Relaxed structures from a DFT study of a free-standing 0.44 nm thick (100) film of Ru2Si (Pnma); 10 atomic layers, both faces Ru-terminated and cut 0.18 Å above the next Si layer

They can include metastable forms, forms that only their symmetry keeps from distorting, and reference structures, such as a clean host or a free molecule. Many lattices were held, and may come from another functional.

A film (6 Ru and 4 Si atoms), relaxed in PBEsol:
10
Lattice="4.0088 0 0 0 7.3983 0 0 0 18.5" pbc="T T F"
Ru 3.007 3.955 7.65
Si 3.007 6.36 7.852
Ru 1.002 0.452 8.404
Si 1.002 2.917 8.434
Ru 1.002 5.355 8.928
Ru 3.007 2.044 9.572
Si 3.007 4.481 10.066
Ru 3.007 6.947 10.096
Si 1.002 1.039 10.648
Ru 1.002 3.443 10.85

A film (6 Ru and 4 Si atoms), relaxed in r2SCAN:
10
Lattice="4.0088 0 0 0 7.3983 0 0 0 18.5" pbc="T T F"
Ru 3.007 3.918 7.617
Si 3.007 6.332 7.887
Ru 1.002 0.454 8.375
Si 1.002 2.917 8.441
Ru 1.002 5.336 8.909
Ru 3.007 2.062 9.591
Si 3.007 4.482 10.059
Ru 3.007 6.945 10.125
Si 1.002 1.067 10.613
Ru 1.002 3.48 10.883

A film (6 Ru and 4 Si atoms, net moment 1.7 μB), relaxed in r2SCAN:
10
Lattice="4.0088 0 0 0 7.3983 0 0 0 18.5" pbc="T T F"
Ru 3.007 3.921 7.617
Si 3.007 6.35 7.908
Ru 1.002 0.455 8.353
Si 1.002 2.908 8.424
Ru 1.002 5.324 8.912
Ru 3.007 2.075 9.588
Si 3.007 4.49 10.076
Ru 3.007 6.943 10.147
Si 1.002 1.049 10.592
Ru 1.002 3.478 10.883
